Relaxed point defects in KYMgS2Se (R3m)

Each is one defect in a periodic cell, named by the atoms that it adds and removes. Nearby atoms may have rearranged, and its site needn't be the most stable one. Unless it was free, the lattice is the bulk crystal's, which may come from another functional.

P in place of one S atom (K8Mg8PS15Se8Y8, charge +3), loosely relaxed in r2SCAN:
48
Lattice="10.2314 -3.5443 0 2.0463 10.6328 0 4.0926 4.7257 10.8085" pbc="T T T"
S 3.97 2.316 2.089
S 4.076 9.444 2.129
S 8.07 9.374 2.093
S 10.191 -0.969 2.21
S 6.301 5.761 2.217
S 2.08 5.909 2.153
S 10.253 5.926 2.155
Y 4.152 4.683 3.496
Y 10.222 8.348 3.489
Y 5.476 0.807 3.6
P 7.762 2.093 3.627
Y 12.343 4.768 3.642
Y 6.022 8.132 3.592
Y 3.909 11.787 3.593
Y 10.615 1.233 3.865
Y 8.421 5.034 3.866
S 8.1 0.35 4.884
S 6.425 3.278 4.872
S 4.081 6.943 5.019
S 12.139 7.162 5.021
S 2.276 3.461 5.091
S 10.391 3.64 5.15
S 8.227 7.331 5.087
S 5.745 10.409 5.144
Mg 12.341 0.017 7.535
Mg 6.244 3.5 7.527
Mg 4.091 7.102 7.473
Mg 8.233 7.131 7.53
Mg 12.28 7.089 7.475
Mg 6.087 10.606 7.548
Mg 10.25 10.712 7.54
Mg 10.326 3.592 7.584
Se 6.167 5.893 8.341
Se 8.209 9.509 8.44
Se 12.29 9.472 8.401
Se 6.22 12.994 8.435
Se 8.269 2.388 8.497
Se 12.327 2.355 8.528
Se 10.25 5.948 8.53
Se 14.279 5.898 8.54
K 8.129 4.728 10.705
K 4.157 4.771 10.739
K 6.119 8.261 10.712
K 10.202 8.29 10.725
K 14.417 8.341 10.705
K 12.229 4.7 10.773
K 8.248 11.819 10.768
K 12.3 11.766 10.751

P in place of one S atom (K8Mg8PS15Se8Y8, charge +2, atomic moments summing to 0.5 μB), loosely relaxed in r2SCAN:
48
Lattice="10.2314 -3.5443 0 2.0463 10.6328 0 4.0926 4.7257 10.8085" pbc="T T T"
S 10.31 5.991 2.134
S 8.131 9.388 2.143
S 4.061 9.452 2.136
S 10.21 -1.045 2.195
S 4.065 2.262 2.199
S 2 5.878 2.174
S 6.183 5.911 2.172
P 7.603 2.695 2.968
Y 4.09 4.701 3.502
Y 12.314 4.736 3.63
Y 6.015 8.212 3.611
Y 10.281 8.38 3.626
Y 4.004 11.787 3.614
Y 5.829 0.794 3.771
Y 10.385 1.156 3.849
Y 8.394 5.185 3.751
S 6.468 3.368 4.687
S 4.066 6.979 5.029
S 12.397 -0.035 5.082
S 8.173 0.05 5.066
S 10.251 3.624 5.052
S 12.221 7.091 5.053
S 8.175 7.387 5.128
S 5.86 10.499 5.156
Mg 6.261 3.469 7.494
Mg 10.274 3.559 7.507
Mg 4.095 7.074 7.476
Mg 8.227 7.115 7.548
Mg 12.302 7.062 7.503
Mg 10.254 10.576 7.521
Mg 14.349 10.619 7.526
Mg 6.116 10.567 7.58
Se 6.17 5.849 8.352
Se 6.216 12.988 8.398
Se 8.253 2.319 8.468
Se 12.296 2.347 8.485
Se 10.249 5.905 8.519
Se 12.314 9.416 8.506
Se 14.305 5.859 8.57
Se 8.195 9.457 8.555
K 4.148 4.77 10.736
K 14.421 8.331 10.749
K 8.165 4.695 10.757
K 12.229 4.663 10.782
K 6.147 8.207 10.785
K 10.212 8.268 10.792
K 8.206 11.832 10.783
K 12.295 11.795 10.767
